Relaxed structures from a DFT study of interstitial O at the coherent twin boundary on (111) in Cu (Fm-3m)

They can include metastable forms and reference structures, such as a clean host or a free molecule. Learned potentials proposed many of the starting structures, and made any amorphous part.

A guest at one site (Cu192O), relaxed in r2SCAN:
193
Lattice="7.5852 -4.3793 0 0 8.7586 0 0 0 33.0426" pbc="T T T"
Cu 5.053 -2.918 2.023
Cu 7.583 -2.92 2.011
Cu 3.792 -0.731 2.019
Cu 6.316 -0.73 2.023
Cu 2.532 1.46 2.011
Cu 5.062 1.462 2.023
Cu 1.265 3.647 2.019
Cu 3.798 3.65 2.023
Cu 6.322 3.648 2.019
Cu 0.001 5.832 2.023
Cu 2.528 5.832 2.023
Cu 1.265 8.023 2.011
Cu 6.308 -3.642 4.071
Cu 5.051 -1.458 4.09
Cu 7.571 -1.455 4.071
Cu 1.265 0.728 4.055
Cu 3.806 0.738 4.071
Cu 6.321 0.728 4.087
Cu 2.544 2.924 4.071
Cu 5.064 2.921 4.09
Cu 1.265 5.1 4.09
Cu 3.793 5.107 4.087
Cu 0.002 7.281 4.071
Cu 2.527 7.281 4.071
Cu 2.626 -0.058 6.067
Cu 1.265 2.3 6.067
Cu 7.489 4.322 6.067
Cu 6.302 -2.18 6.162
Cu 5.071 0.002 6.166
Cu 7.575 0.008 6.166
Cu 3.813 2.199 6.162
Cu 6.318 2.174 6.166
Cu 2.539 4.387 6.166
Cu 5.043 4.381 6.166
Cu 1.265 6.544 6.162
Cu 3.797 6.553 6.166
O 1.265 0.728 7.273
Cu 3.806 -0.739 8.263
Cu 6.302 -0.711 8.257
Cu 7.578 1.431 8.257
Cu 5.085 1.464 8.257
Cu 6.309 3.64 8.263
Cu 1.265 3.663 8.263
Cu 3.812 3.668 8.257
Cu 2.537 5.81 8.257
Cu 5.03 5.844 8.257
Cu 7.457 -2.847 8.382
Cu 2.658 1.532 8.382
Cu 1.265 7.878 8.382
Cu 5.046 0.011 10.338
Cu 7.58 -0.018 10.338
Cu 6.339 2.191 10.338
Cu 2.534 4.361 10.338
Cu 5.069 4.39 10.338
Cu 3.776 6.571 10.338
Cu 6.293 -2.175 10.373
Cu 2.533 -0.004 10.38
Cu 1.265 2.193 10.38
Cu 3.822 2.204 10.373
Cu 7.581 4.375 10.38
Cu 1.265 6.534 10.373
Cu 6.319 -3.647 12.423
Cu 5.047 -1.456 12.407
Cu 7.58 -1.462 12.423
Cu 1.265 0.728 12.43
Cu 3.796 0.733 12.423
Cu 6.321 0.728 12.395
Cu 2.534 2.918 12.423
Cu 5.067 2.924 12.407
Cu 1.265 5.096 12.407
Cu 3.793 5.107 12.395
Cu 0.003 7.293 12.423
Cu 2.526 7.293 12.423
Cu 3.792 -0.731 14.474
Cu 6.317 -0.729 14.469
Cu -0.001 1.459 14.481
Cu 2.53 1.459 14.481
Cu 5.062 1.46 14.469
Cu 1.265 3.646 14.474
Cu 6.323 3.648 14.474
Cu 3.797 3.65 14.469
Cu 0 5.832 14.469
Cu 2.529 5.832 14.469
Cu 5.053 5.839 14.469
Cu 1.265 8.026 14.481
Cu 6.318 -2.19 16.53
Cu 2.529 -0.002 16.535
Cu 5.056 0 16.53
Cu 1.265 2.188 16.535
Cu 3.796 2.19 16.53
Cu 6.324 2.188 16.53
Cu -0.001 4.376 16.53
Cu 2.53 4.376 16.53
Cu 5.058 4.379 16.53
Cu 1.265 6.564 16.53
Cu 3.791 6.567 16.53
Cu 0 8.756 16.535
Cu 6.321 -3.65 18.59
Cu 5.056 -1.461 18.589
Cu 1.265 0.728 18.59
Cu 3.794 0.729 18.59
Cu 6.321 0.728 18.588
Cu -0.001 2.918 18.59
Cu 2.53 2.918 18.59
Cu 5.059 2.918 18.589
Cu 1.265 5.106 18.589
Cu 3.793 5.107 18.588
Cu 0.001 7.296 18.59
Cu 2.528 7.296 18.59
Cu 3.793 -0.732 20.647
Cu 6.321 -0.732 20.647
Cu 0.001 1.458 20.648
Cu 2.529 1.458 20.648
Cu 5.058 1.458 20.647
Cu 1.265 3.647 20.647
Cu 3.793 3.648 20.647
Cu 6.322 3.648 20.647
Cu 0.001 5.837 20.647
Cu 2.529 5.837 20.647
Cu 5.057 5.837 20.647
Cu 1.265 8.027 20.648
Cu 6.321 -2.191 22.704
Cu 2.529 -0.002 22.705
Cu 5.057 -0.002 22.704
Cu 1.265 2.188 22.705
Cu 3.794 2.188 22.704
Cu 6.321 2.188 22.704
Cu 0.001 4.378 22.704
Cu 2.529 4.378 22.704
Cu 5.057 4.377 22.704
Cu 1.265 6.566 22.704
Cu 3.793 6.567 22.704
Cu 0.001 8.757 22.705
Cu 5.058 -1.462 24.768
Cu 1.265 0.728 24.768
Cu 3.794 0.728 24.767
Cu 6.321 0.728 24.766
Cu 0 2.918 24.767
Cu 2.53 2.918 24.767
Cu 5.057 2.917 24.768
Cu 1.265 5.108 24.768
Cu 3.793 5.107 24.766
Cu 6.321 5.108 24.767
Cu 0.001 7.296 24.767
Cu 2.529 7.296 24.767
Cu 6.321 -2.191 26.83
Cu 2.529 -0.002 26.831
Cu 5.057 -0.002 26.83
Cu 1.265 2.188 26.831
Cu 3.793 2.188 26.83
Cu 6.322 2.188 26.83
Cu 0 4.377 26.83
Cu 2.529 4.377 26.83
Cu 5.057 4.378 26.83
Cu 1.265 6.567 26.83
Cu 3.793 6.567 26.83
Cu 0 8.757 26.831
Cu 5.057 -2.92 28.887
Cu 3.794 -0.732 28.887
Cu 6.321 -0.732 28.887
Cu 0 1.458 28.886
Cu 2.529 1.458 28.886
Cu 5.057 1.459 28.887
Cu 1.265 3.648 28.887
Cu 3.794 3.647 28.887
Cu 6.321 3.647 28.887
Cu 0.001 5.837 28.887
Cu 2.528 5.837 28.887
Cu 1.265 8.027 28.886
Cu 5.056 -1.461 30.947
Cu 1.265 0.728 30.943
Cu 3.794 0.729 30.944
Cu 6.321 0.728 30.944
Cu 0 2.918 30.944
Cu 2.53 2.918 30.944
Cu 5.058 2.918 30.947
Cu 1.265 5.106 30.947
Cu 3.793 5.107 30.944
Cu 6.321 5.108 30.944
Cu 0.001 7.296 30.944
Cu 2.529 7.296 30.944
Cu 6.319 -2.19 33.004
Cu 2.529 -0.002 32.999
Cu 5.057 0 33.004
Cu 7.584 -0.003 33.004
Cu 1.265 2.188 32.999
Cu 3.796 2.189 33.004
Cu 6.323 2.187 33.004
Cu 2.53 4.376 33.004
Cu 5.058 4.379 33.004
Cu 1.265 6.564 33.004
Cu 3.791 6.567 33.004
Cu 0.001 8.757 32.999

A guest at one site (Cu192O), relaxed in r2SCAN:
193
Lattice="7.5852 -4.3793 0 0 8.7586 0 0 0 33.0426" pbc="T T T"
Cu 3.791 -0.731 2.036
Cu 6.322 -0.733 2.036
Cu 0.001 1.456 2.043
Cu 2.524 1.455 2.042
Cu 5.059 1.46 2.036
Cu 1.264 3.646 2.036
Cu 3.795 3.649 2.036
Cu 6.323 3.649 2.043
Cu 0.001 5.844 2.042
Cu 2.527 5.839 2.036
Cu 5.062 5.835 2.042
Cu 1.263 8.028 2.043
Cu 5.052 -1.46 4.091
Cu 1.263 0.727 4.117
Cu 3.796 0.732 4.091
Cu 6.323 0.724 4.091
Cu 0.001 2.918 4.099
Cu 2.534 2.919 4.091
Cu 5.057 2.918 4.099
Cu 1.263 5.103 4.091
Cu 3.79 5.111 4.091
Cu 6.323 5.107 4.117
Cu 0.001 7.3 4.117
Cu 2.529 7.297 4.099
Cu 5.057 -0.001 6.144
Cu 2.529 4.378 6.144
Cu 6.303 -2.167 6.152
Cu 2.559 0.003 6.152
Cu 1.283 2.212 6.152
Cu 3.792 2.188 6.165
Cu 6.31 2.16 6.152
Cu 0.001 4.379 6.165
Cu 5.027 4.382 6.152
Cu 1.276 6.539 6.152
Cu 3.794 6.567 6.165
Cu 0.001 8.757 6.174
Cu 3.9 -0.774 8.256
Cu 6.305 -0.618 8.256
Cu 2.513 1.449 8.256
Cu 4.967 1.387 8.256
Cu 0.001 1.845 8.256
Cu 5.987 3.455 8.256
Cu 3.686 3.605 8.256
Cu 1.281 3.762 8.256
Cu 2.619 5.767 8.256
Cu 5.073 5.828 8.256
Cu 0.001 5.856 8.256
Cu 1.599 7.834 8.256
O 0.001 8.757 8.256
Cu 3.792 2.188 10.347
Cu 0.001 4.379 10.347
Cu 3.794 6.567 10.347
Cu 0.001 8.757 10.338
Cu 6.303 -2.167 10.36
Cu 2.559 0.003 10.36
Cu 5.057 -0.001 10.368
Cu 1.283 2.212 10.36
Cu 6.31 2.16 10.36
Cu 2.529 4.378 10.368
Cu 5.027 4.382 10.36
Cu 1.276 6.539 10.36
Cu 5.052 -1.46 12.421
Cu 1.263 0.727 12.395
Cu 3.796 0.732 12.421
Cu 6.323 0.724 12.421
Cu 0.001 2.918 12.413
Cu 2.534 2.919 12.421
Cu 5.057 2.918 12.413
Cu 1.263 5.103 12.421
Cu 3.79 5.111 12.421
Cu 6.323 5.107 12.395
Cu 0.001 7.3 12.395
Cu 2.529 7.297 12.413
Cu 3.791 -0.731 14.476
Cu 6.322 -0.733 14.476
Cu 0.001 1.456 14.469
Cu 2.524 1.455 14.47
Cu 5.059 1.46 14.476
Cu 1.264 3.646 14.476
Cu 3.795 3.649 14.476
Cu 6.323 3.649 14.469
Cu 0.001 5.844 14.47
Cu 2.527 5.839 14.476
Cu 5.062 5.835 14.47
Cu 1.263 8.028 14.469
Cu 6.322 -2.192 16.534
Cu 2.528 -0.002 16.534
Cu 5.057 -0.001 16.533
Cu 1.264 2.187 16.534
Cu 3.792 2.188 16.531
Cu 6.322 2.19 16.534
Cu 0.001 4.379 16.531
Cu 2.529 4.378 16.533
Cu 5.059 4.377 16.534
Cu 1.264 6.569 16.534
Cu 3.794 6.567 16.531
Cu 0.001 8.757 16.532
Cu 5.057 -1.461 18.593
Cu 1.265 0.728 18.594
Cu 3.793 0.728 18.593
Cu 6.321 0.728 18.593
Cu 0.001 2.919 18.594
Cu 2.529 2.918 18.593
Cu 5.056 2.918 18.594
Cu 1.265 5.108 18.593
Cu 3.793 5.108 18.593
Cu 6.322 5.108 18.594
Cu 0.001 7.297 18.594
Cu 2.53 7.297 18.594
Cu 3.793 -0.731 20.654
Cu 6.321 -0.731 20.654
Cu 0.001 1.459 20.653
Cu 2.529 1.459 20.652
Cu 5.057 1.458 20.654
Cu 1.265 3.648 20.654
Cu 3.793 3.648 20.654
Cu 6.321 3.648 20.653
Cu 0.001 5.837 20.652
Cu 2.529 5.837 20.654
Cu 5.057 5.838 20.652
Cu 1.265 8.027 20.653
Cu 6.321 -2.191 22.712
Cu 2.529 -0.001 22.712
Cu 5.057 -0.001 22.714
Cu 1.266 2.188 22.712
Cu 3.793 2.188 22.712
Cu 6.322 2.187 22.712
Cu 0.001 4.378 22.712
Cu 2.529 4.378 22.714
Cu 5.057 4.379 22.712
Cu 1.264 6.567 22.712
Cu 3.793 6.567 22.712
Cu 0.001 8.757 22.711
Cu 5.057 -1.462 24.777
Cu 1.264 0.728 24.777
Cu 3.793 0.729 24.777
Cu 6.322 0.728 24.777
Cu 0.001 2.918 24.777
Cu 2.529 2.918 24.777
Cu 5.057 2.918 24.777
Cu 1.264 5.108 24.777
Cu 3.793 5.108 24.777
Cu 6.322 5.108 24.777
Cu 0.001 7.298 24.777
Cu 2.529 7.297 24.777
Cu 6.321 -2.191 26.842
Cu 2.529 -0.001 26.842
Cu 5.057 -0.001 26.841
Cu 1.266 2.188 26.842
Cu 3.793 2.188 26.843
Cu 6.322 2.187 26.842
Cu 0.001 4.378 26.843
Cu 2.529 4.378 26.841
Cu 5.057 4.379 26.842
Cu 1.264 6.567 26.842
Cu 3.793 6.567 26.843
Cu 0.001 8.757 26.843
Cu 3.793 -0.731 28.901
Cu 6.321 -0.731 28.901
Cu 0.001 1.459 28.901
Cu 2.529 1.459 28.902
Cu 5.057 1.458 28.901
Cu 1.265 3.648 28.901
Cu 3.793 3.648 28.901
Cu 6.321 3.648 28.901
Cu 0.001 5.837 28.902
Cu 2.529 5.837 28.901
Cu 5.057 5.838 28.902
Cu 1.265 8.027 28.901
Cu 5.057 -1.461 30.962
Cu 1.265 0.728 30.961
Cu 3.793 0.728 30.962
Cu 6.321 0.728 30.962
Cu 0.001 2.919 30.961
Cu 2.529 2.918 30.962
Cu 5.056 2.918 30.961
Cu 1.265 5.108 30.962
Cu 3.793 5.108 30.962
Cu 6.322 5.108 30.961
Cu 0.001 7.297 30.961
Cu 2.53 7.297 30.961
Cu 6.322 -2.192 33.02
Cu 2.528 -0.002 33.02
Cu 5.057 -0.001 33.022
Cu 1.264 2.187 33.02
Cu 3.792 2.188 33.023
Cu 6.322 2.19 33.02
Cu 0.001 4.379 33.023
Cu 2.529 4.378 33.022
Cu 5.059 4.377 33.02
Cu 1.264 6.569 33.02
Cu 3.794 6.567 33.023
Cu 0.001 8.757 33.023

A guest at one site (Cu192O), relaxed in r2SCAN:
193
Lattice="7.5852 -4.3793 0 0 8.7586 0 0 0 33.0426" pbc="T T T"
Cu 7.583 -4.377 0.02
Cu 3.794 -2.188 0.012
Cu 6.322 -2.188 0.016
Cu 2.53 0.002 0.02
Cu 5.059 0.002 0.012
Cu 7.584 0.006 0.012
Cu 1.264 2.195 0.02
Cu 3.79 2.192 0.016
Cu 6.318 2.191 0.012
Cu 2.528 4.385 0.012
Cu 5.054 4.381 0.012
Cu 1.264 6.574 0.016
Cu 5.056 -2.917 2.07
Cu 7.584 -2.916 2.074
Cu 1.264 -0.727 2.074
Cu 3.794 -0.728 2.07
Cu 6.321 -0.727 2.07
Cu 2.528 1.463 2.074
Cu 5.056 1.462 2.07
Cu 7.584 1.463 2.07
Cu 1.264 3.655 2.07
Cu 3.792 3.653 2.07
Cu 6.318 3.651 2.07
Cu 2.528 5.842 2.07
Cu 6.32 -3.647 4.127
Cu 2.529 -1.457 4.127
Cu 5.057 -1.457 4.128
Cu 1.264 0.733 4.127
Cu 3.793 0.732 4.127
Cu 6.32 0.733 4.127
Cu 0 2.923 4.127
Cu 2.528 2.923 4.127
Cu 5.056 2.922 4.128
Cu 7.584 2.922 4.127
Cu 1.264 5.113 4.128
Cu 3.792 5.112 4.127
Cu 7.584 -4.376 6.182
Cu 3.792 -2.186 6.182
Cu 6.32 -2.187 6.183
Cu 2.528 0.003 6.182
Cu 5.056 0.003 6.182
Cu 1.264 2.193 6.182
Cu 3.792 2.193 6.183
Cu 6.32 2.193 6.182
Cu 0 4.382 6.182
Cu 2.528 4.382 6.182
Cu 5.056 4.382 6.182
Cu 1.264 6.572 6.183
Cu 5.056 -2.916 8.243
Cu 1.264 -0.727 8.243
Cu 3.793 -0.727 8.244
Cu 6.32 -0.727 8.243
Cu -0.001 1.463 8.243
Cu 2.528 1.463 8.243
Cu 5.056 1.463 8.243
Cu 1.264 3.654 8.244
Cu 3.792 3.653 8.243
Cu 6.319 3.652 8.244
Cu -0.001 5.842 8.243
Cu 2.528 5.842 8.243
Cu 7.584 -4.376 10.304
Cu 3.793 -2.187 10.305
Cu 6.321 -2.187 10.305
Cu 2.528 0.003 10.304
Cu 5.057 0.003 10.305
Cu 1.264 2.193 10.304
Cu 3.792 2.193 10.305
Cu 6.32 2.193 10.305
Cu 0 4.383 10.305
Cu 2.528 4.383 10.305
Cu 5.056 4.382 10.305
Cu 1.264 6.572 10.305
Cu 6.32 -3.647 12.36
Cu 2.529 -1.457 12.36
Cu 5.057 -1.457 12.36
Cu 1.264 0.733 12.356
Cu 3.793 0.732 12.36
Cu 6.32 0.733 12.361
Cu 0 2.923 12.36
Cu 2.527 2.923 12.36
Cu 5.055 2.922 12.36
Cu 7.584 2.922 12.36
Cu 1.264 5.113 12.36
Cu 3.792 5.112 12.361
Cu 5.057 -2.918 14.418
Cu 1.264 -0.726 14.412
Cu 3.795 -0.728 14.418
Cu 6.322 -0.727 14.418
Cu 0 1.462 14.412
Cu 2.527 1.462 14.412
Cu 5.055 1.461 14.418
Cu 7.584 1.464 14.418
Cu 1.264 3.655 14.418
Cu 3.79 3.652 14.418
Cu 6.318 3.651 14.418
Cu 2.529 5.843 14.418
Cu 7.584 -4.377 16.467
Cu 3.796 -2.189 16.477
Cu 6.324 -2.189 16.469
Cu 2.528 0.003 16.467
Cu 5.06 0.001 16.477
Cu 7.584 0.008 16.477
Cu 1.264 2.193 16.467
Cu 3.788 2.19 16.469
Cu 6.317 2.19 16.477
Cu 2.528 4.387 16.477
Cu 5.052 4.38 16.477
Cu 1.264 6.576 16.469
Cu 2.535 -1.456 18.522
Cu 5.074 -1.467 18.531
Cu 1.264 0.733 18.521
Cu 3.795 0.726 18.522
Cu 0.003 2.929 18.522
Cu 2.524 2.929 18.522
Cu 5.038 2.912 18.531
Cu 7.577 2.923 18.522
Cu 1.264 5.133 18.531
Cu 6.317 5.106 18.522
Cu 6.32 0.733 18.552
Cu 3.792 5.112 18.552
Cu 7.577 -2.912 20.563
Cu 3.839 -0.754 20.552
Cu 6.346 -0.731 20.611
Cu 5.04 1.443 20.611
Cu 2.536 1.467 20.563
Cu 7.576 1.487 20.611
Cu 3.767 3.648 20.611
Cu 6.273 3.625 20.552
Cu 1.264 3.707 20.552
Cu 5.073 5.823 20.611
Cu 2.536 5.866 20.611
Cu 1.264 8.023 20.563
Cu 2.742 -0.121 22.569
Cu 1.264 2.44 22.569
Cu 7.37 4.258 22.569
Cu 6.323 -2.188 22.685
Cu 5.111 -0.017 22.692
Cu 7.574 0.061 22.692
Cu 3.789 2.191 22.685
Cu 6.276 2.155 22.692
Cu 2.538 4.44 22.692
Cu 5.001 4.363 22.692
Cu 3.837 6.534 22.692
Cu 1.264 6.575 22.685
O 1.264 0.733 23.288
Cu 2.556 -1.474 24.803
Cu 5.074 -1.467 24.778
Cu 7.583 -1.424 24.803
Cu 3.821 0.718 24.803
Cu 6.32 0.733 24.789
Cu 5.039 2.912 24.778
Cu 7.557 2.905 24.803
Cu 2.529 2.955 24.803
Cu 1.264 5.132 24.778
Cu 3.792 5.112 24.789
Cu 6.291 5.097 24.803
Cu 1.264 0.733 25.131
Cu 3.812 -2.192 26.87
Cu 6.34 -2.198 26.857
Cu 5.071 -0.012 26.87
Cu 3.773 2.182 26.857
Cu 6.3 2.187 26.87
Cu 0.005 4.403 26.87
Cu 2.522 4.403 26.87
Cu 5.041 4.368 26.87
Cu 1.264 6.594 26.857
Cu 2.569 -0.021 26.952
Cu 1.264 2.24 26.952
Cu 7.544 4.359 26.952
Cu 5.065 -2.923 28.928
Cu 6.331 -0.731 28.928
Cu 5.047 1.456 28.928
Cu 7.583 1.474 28.928
Cu 3.781 3.648 28.928
Cu 2.529 5.853 28.928
Cu 7.582 -2.915 28.967
Cu 1.264 -0.73 28.967
Cu 3.81 -0.737 28.958
Cu 2.531 1.464 28.967
Cu 6.303 3.642 28.958
Cu 1.264 3.673 28.958
Cu 2.532 -1.457 31.005
Cu 5.065 -1.462 30.998
Cu 1.264 0.733 31.015
Cu 3.795 0.73 31.005
Cu 6.32 0.733 30.985
Cu 0.001 2.927 31.005
Cu 2.526 2.927 31.005
Cu 5.047 2.917 30.998
Cu 7.58 2.922 31.005
Cu 1.264 5.123 30.998
Cu 3.792 5.112 30.985
Cu 6.318 5.109 31.005

A guest at one site (Cu192O), relaxed in r2SCAN:
193
Lattice="7.5852 -4.3793 0 0 8.7586 0 0 0 33.0426" pbc="T T T"
Cu 3.793 -2.188 0.008
Cu 6.32 -2.187 0.008
Cu -0.001 0.002 0.009
Cu 2.529 0.002 0.009
Cu 5.057 0.002 0.008
Cu 1.264 2.192 0.009
Cu 3.793 2.192 0.008
Cu 6.321 2.192 0.008
Cu 0 4.382 0.008
Cu 2.528 4.382 0.008
Cu 5.056 4.381 0.008
Cu 1.264 6.57 0.008
Cu 5.057 -2.918 2.066
Cu 1.264 -0.728 2.065
Cu 3.793 -0.728 2.066
Cu 6.321 -0.728 2.066
Cu 0 1.462 2.065
Cu 2.528 1.462 2.065
Cu 5.057 1.461 2.066
Cu 1.264 3.652 2.066
Cu 3.792 3.652 2.066
Cu 6.32 3.651 2.066
Cu -0.001 5.841 2.066
Cu 2.529 5.841 2.066
Cu 6.32 -3.648 4.124
Cu 2.529 -1.458 4.124
Cu 5.057 -1.458 4.123
Cu 1.264 0.732 4.123
Cu 3.793 0.732 4.124
Cu 6.321 0.732 4.124
Cu 0 2.922 4.124
Cu 2.528 2.922 4.124
Cu 5.056 2.921 4.123
Cu 1.264 5.112 4.123
Cu 3.792 5.111 4.124
Cu -0.001 7.301 4.124
Cu 3.793 -2.188 6.18
Cu 6.321 -2.187 6.18
Cu -0.001 0.002 6.181
Cu 2.529 0.002 6.181
Cu 5.057 0.002 6.18
Cu 1.264 2.192 6.181
Cu 3.793 2.192 6.18
Cu 6.32 2.192 6.18
Cu 0 4.382 6.18
Cu 2.528 4.382 6.18
Cu 5.056 4.381 6.18
Cu 1.264 6.571 6.18
Cu 5.057 -2.918 8.242
Cu 1.264 -0.728 8.244
Cu 3.793 -0.728 8.242
Cu 6.321 -0.728 8.242
Cu 0 1.462 8.244
Cu 2.528 1.462 8.244
Cu 5.056 1.461 8.242
Cu 1.264 3.652 8.242
Cu 3.792 3.651 8.242
Cu 6.32 3.651 8.242
Cu 0 5.841 8.242
Cu 2.528 5.841 8.242
Cu 3.793 -2.187 10.305
Cu 6.32 -2.187 10.305
Cu -0.001 0.002 10.304
Cu 2.529 0.002 10.304
Cu 5.057 0.001 10.305
Cu 1.264 2.192 10.304
Cu 3.793 2.192 10.305
Cu 6.32 2.192 10.305
Cu 0 4.382 10.305
Cu 2.528 4.382 10.305
Cu 5.056 4.38 10.305
Cu 1.264 6.57 10.305
Cu 6.32 -3.648 12.361
Cu 2.529 -1.458 12.361
Cu 5.058 -1.458 12.364
Cu 1.264 0.732 12.359
Cu 3.793 0.731 12.361
Cu 6.321 0.732 12.361
Cu 0 2.922 12.361
Cu 2.528 2.922 12.361
Cu 5.055 2.921 12.364
Cu 7.584 2.921 12.361
Cu 1.264 5.113 12.364
Cu 3.792 5.111 12.361
Cu 5.057 -2.919 14.421
Cu 1.264 -0.727 14.416
Cu 3.795 -0.729 14.42
Cu 6.323 -0.727 14.421
Cu 0 1.462 14.416
Cu 2.528 1.462 14.416
Cu 5.056 1.46 14.421
Cu 7.584 1.463 14.421
Cu 6.318 3.65 14.42
Cu 1.264 3.655 14.42
Cu 3.79 3.652 14.421
Cu 2.53 5.843 14.421
Cu 3.799 -2.19 16.481
Cu 6.322 -2.188 16.477
Cu 2.532 0 16.469
Cu 5.062 -0.002 16.481
Cu 1.264 2.196 16.469
Cu 3.791 2.191 16.477
Cu 6.314 2.189 16.481
Cu 0.001 4.388 16.481
Cu 2.527 4.388 16.481
Cu 5.051 4.377 16.481
Cu 7.582 4.379 16.469
Cu 1.264 6.572 16.477
Cu 2.545 -1.465 18.528
Cu 1.264 0.732 18.512
Cu 3.808 0.721 18.528
Cu 6.321 0.732 18.547
Cu 0.002 2.94 18.528
Cu 2.526 2.94 18.528
Cu 7.568 2.914 18.528
Cu 3.792 5.111 18.547
Cu 6.306 5.1 18.528
Cu 5.064 -1.462 18.551
Cu 5.049 2.917 18.551
Cu 1.264 5.12 18.551
Cu 7.473 -2.853 20.522
Cu 2.64 1.526 20.522
Cu 1.264 7.902 20.522
Cu 3.812 -0.739 20.624
Cu 6.313 -0.71 20.63
Cu 7.574 1.446 20.63
Cu 5.076 1.46 20.63
Cu 6.301 3.64 20.624
Cu 1.264 3.674 20.624
Cu 3.8 3.669 20.63
Cu 2.539 5.826 20.63
Cu 5.038 5.839 20.63
O 1.264 0.732 21.68
Cu 6.303 -2.177 22.723
Cu 5.078 0.002 22.718
Cu 7.574 0.02 22.718
Cu 3.81 2.202 22.723
Cu 6.31 2.173 22.718
Cu 2.539 4.4 22.718
Cu 5.035 4.381 22.718
Cu 1.264 6.55 22.723
Cu 3.803 6.552 22.718
Cu 2.645 -0.065 22.823
Cu 1.264 2.326 22.823
Cu 7.468 4.314 22.823
Cu 6.305 -3.638 24.823
Cu 5.051 -1.455 24.803
Cu 7.569 -1.449 24.823
Cu 1.264 0.732 24.836
Cu 3.808 0.742 24.823
Cu 6.321 0.732 24.808
Cu 2.544 2.93 24.823
Cu 5.062 2.925 24.803
Cu 1.264 5.105 24.803
Cu 3.792 5.111 24.808
Cu 0 7.282 24.823
Cu 2.528 7.282 24.823
Cu 3.797 -2.189 26.878
Cu 6.319 -2.187 26.88
Cu 2.532 0 26.879
Cu 5.06 -0.001 26.878
Cu 1.264 2.196 26.879
Cu 3.794 2.192 26.88
Cu 6.316 2.19 26.878
Cu 0 4.386 26.878
Cu 2.528 4.386 26.878
Cu 5.053 4.378 26.878
Cu 7.581 4.379 26.879
Cu 1.264 6.57 26.88
Cu 5.057 -2.919 28.936
Cu 1.264 -0.728 28.936
Cu 3.792 -0.728 28.936
Cu 6.322 -0.727 28.936
Cu 0 1.462 28.936
Cu 2.528 1.462 28.936
Cu 5.056 1.46 28.936
Cu 7.584 1.463 28.936
Cu 1.264 3.651 28.936
Cu 3.791 3.652 28.936
Cu 6.321 3.652 28.936
Cu 2.529 5.842 28.936
Cu 6.321 -3.647 30.994
Cu 2.528 -1.458 30.994
Cu 5.056 -1.458 30.991
Cu 1.264 0.732 30.994
Cu 3.792 0.732 30.994
Cu 6.321 0.732 30.994
Cu 0 2.921 30.994
Cu 2.528 2.921 30.994
Cu 5.057 2.922 30.991
Cu 1.264 5.111 30.991
Cu 3.792 5.111 30.994
Cu 0 7.301 30.994
